Relaxed structures from a DFT study of these cases:
- aniline adsorbed on α-cristobalite SiO2(101) with 4.9 single silanols per nm²
- the reaction OH* + aniline → NHPh* + H2O on α-cristobalite SiO2(101) with 4.9 single silanols per nm²
- the reaction aniline → NHPh* + H* (by N-H scission, opening one of the surface's Si-O bonds) on α-cristobalite SiO2(101) with 4.9 single silanols per nm²

They can include metastable forms and reference structures, such as a clean host or a free molecule. Learned potentials proposed many of the starting structures, and made any amorphous part.

A slab (C6H21NO63Si32), relaxed in r2SCAN+rVV10 with the first 40 atoms held:
123
Lattice="12.8567 0 0 -2.0524 12.6918 0 0 0 30" pbc="T T F"
H 7.08 2.814 6
H 3.353 5.987 6
H -0.375 9.16 6
H 8.755 12.333 6
H 1.73 0.184 6.474
H 10.859 3.357 6.474
H 7.132 6.53 6.474
H 3.405 9.703 6.474
O 5.86 1.102 7.332
O 2.133 4.275 7.332
O 11.262 7.448 7.332
O 7.535 10.621 7.332
Si 6.589 2.542 7.355
Si 2.862 5.715 7.355
Si -0.866 8.888 7.355
Si 8.264 12.061 7.355
Si 2.254 0.294 7.843
O 9.266 0.518 7.774
Si 11.383 3.467 7.843
O 5.539 3.691 7.774
Si 7.656 6.64 7.843
O 1.812 6.864 7.774
Si 3.929 9.813 7.843
O 10.942 10.037 7.774
O 0 2.816 7.898
O 9.129 5.989 7.898
O 5.402 9.162 7.898
O 1.675 12.335 7.898
Si 5.232 0.017 8.345
O 2.383 1.84 8.29
Si 1.505 3.19 8.345
O 11.512 5.013 8.29
Si 10.634 6.363 8.345
O 7.785 8.186 8.29
Si 6.907 9.536 8.345
O 4.058 11.358 8.29
O 7.806 2.577 8.414
O 4.078 5.75 8.414
O 0.351 8.923 8.414
O 9.48 12.096 8.414
Si 10.782 11.243 8.837
Si 9.103 1.717 8.853
O 10.409 2.671 8.864
Si 5.378 4.889 8.853
O 6.679 5.848 8.867
Si 1.65 8.066 8.852
O 2.954 9.019 8.866
O -0.774 12.199 8.865
O 5.292 0.677 9.811
O 1.542 3.795 9.84
O 10.612 7.009 9.833
O 6.905 10.17 9.826
O 8.915 1.127 10.345
O 5.188 4.295 10.344
O 10.598 10.655 10.322
O 1.451 7.496 10.351
O 1.908 11.639 11.241
Si 4.696 0.388 11.274
Si 0.952 3.549 11.315
O 9.368 5.25 11.301
Si 10.058 6.711 11.323
Si 6.362 9.912 11.323
O 0.183 2.129 11.368
O 5.62 8.471 11.356
O 3.632 1.546 11.643
O -0.067 4.742 11.672
O 5.316 11.073 11.728
O 8.984 7.815 11.816
Si -1.664 10.811 11.813
Si 9.477 1.281 11.857
Si 5.754 4.443 11.856
Si 2.02 7.652 11.859
O -0.179 10.198 11.928
O 10.948 0.619 11.986
O 7.234 3.821 11.986
O 3.491 6.996 11.975
O 9.626 2.833 12.273
O 5.852 5.996 12.285
O 2.172 9.202 12.295
O 7.613 9.966 12.333
Si 1.336 10.58 12.327
O -1.559 12.361 12.27
O 5.875 0.43 12.369
Si 12.461 1.013 12.377
O 2.146 3.578 12.407
Si 8.757 4.195 12.372
O 11.292 6.784 12.365
Si 5.014 7.372 12.367
Si 3.45 2.689 12.776
O 4.755 3.634 12.843
Si -0.281 5.903 12.781
Si 8.884 9.084 12.825
O 10.22 9.983 12.775
Si 5.118 12.256 12.823
O 8.477 0.511 12.86
O 1.018 6.865 12.856
O 1.523 11.189 13.827
O -0.254 1.639 13.886
O 8.789 4.813 13.869
O 5.155 8.022 13.855
H 1.292 12.112 13.982
O 3.2 1.965 14.216
H 9.638 5.08 14.237
O -0.63 5.237 14.224
O 4.882 11.687 14.318
H -0.313 4.344 14.384
H 2.286 1.989 14.517
N 8.695 8.672 14.48
H 4.011 11.312 14.488
H 12.232 1.098 14.595
H 4.853 7.502 14.603
H 7.827 8.18 14.665
C 8.82 9.832 15.311
H 6.72 10.288 15.338
H 10.95 9.657 15.429
C 10.092 10.261 15.694
C 7.707 10.598 15.661
C 10.248 11.46 16.378
C 7.866 11.792 16.351
H 6.992 12.387 16.586
H -1.615 11.778 16.674
C 9.138 12.237 16.703
H 11.313 0.474 17.248

A slab (C6H21NO63Si32), relaxed in r2SCAN+rVV10 with the first 40 atoms held:
123
Lattice="12.8567 0 0 -2.0524 12.6918 0 0 0 30" pbc="T T F"
H 7.08 2.814 6
H 3.353 5.987 6
H -0.375 9.16 6
H 8.755 12.333 6
H 1.73 0.184 6.474
H 10.859 3.357 6.474
H 7.132 6.53 6.474
H 3.405 9.703 6.474
O 5.86 1.102 7.332
O 2.133 4.275 7.332
O 11.262 7.448 7.332
O 7.535 10.621 7.332
Si 6.589 2.542 7.355
Si 2.862 5.715 7.355
Si -0.866 8.888 7.355
Si 8.264 12.061 7.355
Si 2.254 0.294 7.843
O 9.266 0.518 7.774
Si 11.383 3.467 7.843
O 5.539 3.691 7.774
Si 7.656 6.64 7.843
O 1.812 6.864 7.774
Si 3.929 9.813 7.843
O 10.942 10.037 7.774
O 0 2.816 7.898
O 9.129 5.989 7.898
O 5.402 9.162 7.898
O 1.675 12.335 7.898
Si 5.232 0.017 8.345
O 2.383 1.84 8.29
Si 1.505 3.19 8.345
O 11.512 5.013 8.29
Si 10.634 6.363 8.345
O 7.785 8.186 8.29
Si 6.907 9.536 8.345
O 4.058 11.358 8.29
O 7.806 2.577 8.414
O 4.078 5.75 8.414
O 0.351 8.923 8.414
O 9.48 12.096 8.414
Si 1.645 8.064 8.85
Si 9.106 1.719 8.853
O 10.407 2.675 8.864
Si 5.377 4.894 8.858
O 6.681 5.847 8.864
O 2.954 9.014 8.866
Si 10.782 11.239 8.853
O -0.774 12.195 8.863
O 5.263 0.657 9.823
O 1.542 3.837 9.82
O 10.665 7.001 9.824
O 6.907 10.16 9.833
O 1.392 7.491 10.337
O 8.926 1.144 10.354
O 5.193 4.347 10.369
O 10.605 10.675 10.357
O 0.084 2.161 11.21
O 1.798 11.653 11.241
Si 4.605 0.394 11.267
Si 0.869 3.578 11.255
O 9.206 5.355 11.257
Si 10.011 6.761 11.272
O 5.509 8.504 11.324
Si 6.278 9.927 11.3
O 3.568 1.586 11.602
O -0.156 4.775 11.595
O 9.017 7.983 11.615
O 5.262 11.133 11.65
Si 9.408 1.358 11.886
Si 5.659 4.528 11.912
Si 1.926 7.662 11.854
Si -1.758 10.89 11.887
O 3.399 7.024 11.965
O 10.883 0.754 12.137
O 7.138 3.927 12.142
O -0.289 10.273 12.127
O 9.518 2.926 12.256
O 2.068 9.219 12.261
O -1.64 12.455 12.266
O 5.766 0.438 12.392
Si 12.43 1.137 12.364
O 2.026 3.585 12.387
Si 8.685 4.302 12.381
O 5.76 6.079 12.359
O 11.174 6.768 12.394
Si 4.896 7.447 12.397
O 7.478 9.986 12.383
Si 1.266 10.614 12.375
Si 3.342 2.714 12.745
O 8.367 0.574 12.844
O 4.616 3.704 12.839
Si -0.373 5.89 12.751
O 0.909 6.872 12.837
Si 8.788 9.109 12.754
O 10.047 10.122 12.846
Si 5.034 12.277 12.776
O -0.197 1.847 13.816
O 1.499 11.296 13.838
O 8.903 4.968 13.855
O 4.883 8.137 13.859
H 0.707 1.797 14.158
O 2.984 1.992 14.162
H 9.814 4.962 14.181
O -0.728 5.154 14.16
H 8.647 7.256 14.178
N 8.497 8.259 14.21
H 2.397 11.229 14.19
O 4.67 11.625 14.218
H 3.355 1.117 14.319
H -0.391 4.26 14.286
H 5.495 7.871 14.557
H 5.232 10.928 14.58
H 7.969 10.78 14.933
C 7.71 8.666 15.278
C 7.481 10.025 15.539
H 7.286 6.658 15.922
C 7.099 7.712 16.106
C 6.652 10.407 16.585
H 6.496 11.464 16.773
C 6.274 8.11 17.151
C 6.035 9.457 17.394
H 5.812 7.355 17.776
H 5.39 9.763 18.207

A slab (H16O64Si32), relaxed in r2SCAN+rVV10 with the first 40 atoms held:
112
Lattice="12.8567 0 0 -2.0524 12.6918 0 0 0 30" pbc="T T F"
H 7.08 2.814 6
H 3.353 5.987 6
H -0.375 9.16 6
H 8.755 12.333 6
H 1.73 0.184 6.474
H 10.859 3.357 6.474
H 7.132 6.53 6.474
H 3.405 9.703 6.474
O 5.86 1.102 7.332
O 2.133 4.275 7.332
O 11.262 7.448 7.332
O 7.535 10.621 7.332
Si 6.589 2.542 7.355
Si 2.862 5.715 7.355
Si -0.866 8.888 7.355
Si 8.264 12.061 7.355
Si 2.254 0.294 7.843
O 9.266 0.518 7.774
Si 11.383 3.467 7.843
O 5.539 3.691 7.774
Si 7.656 6.64 7.843
O 1.812 6.864 7.774
Si 3.929 9.813 7.843
O 10.942 10.037 7.774
O 0 2.816 7.898
O 9.129 5.989 7.898
O 5.402 9.162 7.898
O 1.675 12.335 7.898
Si 5.232 0.017 8.345
O 2.383 1.84 8.29
Si 1.505 3.19 8.345
O 11.512 5.013 8.29
Si 10.634 6.363 8.345
O 7.785 8.186 8.29
Si 6.907 9.536 8.345
O 4.058 11.358 8.29
O 7.806 2.577 8.414
O 4.078 5.75 8.414
O 0.351 8.923 8.414
O 9.48 12.096 8.414
Si 9.1 1.718 8.849
O 10.408 2.668 8.866
Si 5.38 4.893 8.853
O 6.68 5.85 8.863
Si 1.651 8.066 8.854
O 2.953 9.02 8.863
Si 10.779 11.24 8.854
O -0.775 12.194 8.865
O 5.252 0.661 9.822
O 1.53 3.798 9.841
O 10.657 7 9.827
O 6.94 10.182 9.82
O 8.854 1.136 10.334
O 5.207 4.323 10.353
O 1.462 7.504 10.359
O 10.584 10.684 10.36
O 9.238 5.309 11.246
O 5.478 8.508 11.213
O 1.743 11.693 11.234
Si 4.585 0.417 11.265
O 0.055 2.18 11.303
Si 0.885 3.574 11.3
Si 9.997 6.739 11.271
Si 6.262 9.924 11.254
O 3.574 1.624 11.61
O -0.114 4.804 11.617
O 8.968 7.935 11.614
O 5.237 11.123 11.588
Si 9.363 1.314 11.857
Si 5.682 4.539 11.888
Si 1.941 7.718 11.893
Si 11.052 10.871 11.899
O 10.831 0.662 12.008
O 7.153 3.927 12.142
O 3.414 7.108 12.133
O -0.326 10.275 12.13
O 9.512 2.872 12.254
O 5.798 6.107 12.26
O 2.053 9.284 12.275
O -1.71 12.429 12.331
O 5.751 0.42 12.386
Si 12.341 1.106 12.366
O 2.039 3.572 12.429
Si 8.707 4.267 12.38
O 11.161 6.772 12.396
Si 4.962 7.481 12.364
O 7.418 9.934 12.386
Si 1.218 10.661 12.374
Si 8.735 9.069 12.749
Si 5.006 12.235 12.745
O 8.337 0.533 12.836
Si 3.385 2.734 12.784
O 4.622 3.774 12.83
Si -0.365 5.926 12.757
O 0.893 6.938 12.847
O 10.01 10.062 12.836
O 12.465 1.839 13.818
O 8.953 4.932 13.847
O 5.188 8.189 13.817
O 1.411 11.363 13.834
H 3.156 1.064 14.242
O 3.243 2.023 14.227
H 9.865 4.904 14.168
O -0.711 5.211 14.179
H 6.086 8.126 14.173
O 8.378 8.371 14.176
H 2.314 11.371 14.18
O 4.662 11.497 14.154
H 4.97 10.589 14.264
H -0.251 4.389 14.378
H 8.805 7.535 14.386
H 12.408 1.294 14.605

A slab (C6H23NO64Si32), relaxed in r2SCAN+rVV10 with the first 40 atoms held:
126
Lattice="12.8567 0 0 -2.0524 12.6918 0 0 0 30" pbc="T T F"
H 7.08 2.814 6
H 3.353 5.987 6
H -0.375 9.16 6
H 8.755 12.333 6
H 1.73 0.184 6.474
H 10.859 3.357 6.474
H 7.132 6.53 6.474
H 3.405 9.703 6.474
O 5.86 1.102 7.332
O 2.133 4.275 7.332
O 11.262 7.448 7.332
O 7.535 10.621 7.332
Si 6.589 2.542 7.355
Si 2.862 5.715 7.355
Si -0.866 8.888 7.355
Si 8.264 12.061 7.355
Si 2.254 0.295 7.843
O 9.267 0.518 7.774
Si 11.383 3.467 7.843
O 5.539 3.691 7.774
Si 7.656 6.64 7.843
O 1.812 6.864 7.774
Si 3.929 9.813 7.843
O 10.941 10.037 7.774
O 0 2.816 7.898
O 9.129 5.989 7.898
O 5.402 9.162 7.898
O 1.675 12.335 7.898
Si 5.232 0.017 8.345
O 2.383 1.84 8.29
Si 1.505 3.19 8.345
O 11.512 5.013 8.29
Si 10.634 6.363 8.345
O 7.785 8.186 8.29
Si 6.907 9.536 8.345
O 4.058 11.358 8.29
O 7.806 2.577 8.414
O 4.078 5.75 8.414
O 0.351 8.923 8.414
O 9.481 12.096 8.414
Si 1.651 8.067 8.848
Si 9.103 1.718 8.855
O 10.407 2.673 8.865
Si 5.376 4.894 8.853
O 6.682 5.845 8.864
O 2.954 9.021 8.864
Si 10.781 11.237 8.854
O -0.775 12.194 8.863
O 5.263 0.662 9.822
O 1.506 3.821 9.831
O 10.662 6.982 9.833
O 6.943 10.178 9.821
O 1.457 7.494 10.344
O 8.893 1.153 10.354
O 5.16 4.345 10.357
O 10.605 10.653 10.352
O 5.537 8.476 11.236
O 1.767 11.668 11.216
Si 4.598 0.394 11.262
O 0.06 2.165 11.271
Si 0.849 3.578 11.283
O 9.192 5.343 11.284
Si 10.003 6.747 11.283
Si 6.29 9.912 11.265
O 3.573 1.59 11.613
O -0.155 4.792 11.639
O 9.002 7.971 11.605
O 5.246 11.098 11.597
Si 9.376 1.334 11.892
Si 5.659 4.517 11.889
Si 1.966 7.698 11.867
Si 11.09 10.864 11.885
O 10.847 0.709 12.092
O 7.126 3.88 12.068
O 3.433 7.058 12.07
O -0.29 10.26 12.128
O 9.487 2.892 12.304
O 5.788 6.069 12.332
O 2.099 9.261 12.253
O -1.667 12.431 12.253
O 5.754 0.399 12.393
Si 12.382 1.101 12.38
O 2.028 3.579 12.389
Si 8.66 4.274 12.387
O 11.161 6.748 12.411
Si 4.967 7.461 12.364
O 7.453 9.95 12.386
Si 1.257 10.634 12.363
Si 3.349 2.725 12.745
Si 5.018 12.219 12.746
O 8.337 0.527 12.837
O 4.618 3.72 12.838
Si -0.346 5.936 12.774
O 0.92 6.935 12.828
Si 8.776 9.09 12.757
O 10.056 10.07 12.843
O 5.218 8.273 13.754
O 1.49 11.328 13.822
O 12.516 1.738 13.866
O 8.909 4.869 13.879
H 8.728 5.8 14.049
H 2.402 11.298 14.146
H 0.547 1.852 14.221
O 3.044 2.017 14.186
O 8.525 8.336 14.18
H 4.999 10.568 14.246
O 4.673 11.473 14.155
H 3.321 1.1 14.294
O -0.444 5.299 14.265
H 11.634 4.771 14.469
H 7.607 8.36 14.473
H 4.877 7.939 14.602
H 1.416 4.894 15.102
H 2.77 3.859 15.378
N 2.352 4.77 15.455
H 1.49 7.259 15.599
C 3.097 5.843 15.829
C 2.526 7.129 15.891
H 4.911 4.718 16.129
C 4.449 5.698 16.191
C 3.268 8.207 16.343
H 2.799 9.184 16.397
C 5.179 6.785 16.645
C 4.6 8.053 16.732
H 6.213 6.641 16.937
H 5.169 8.896 17.105
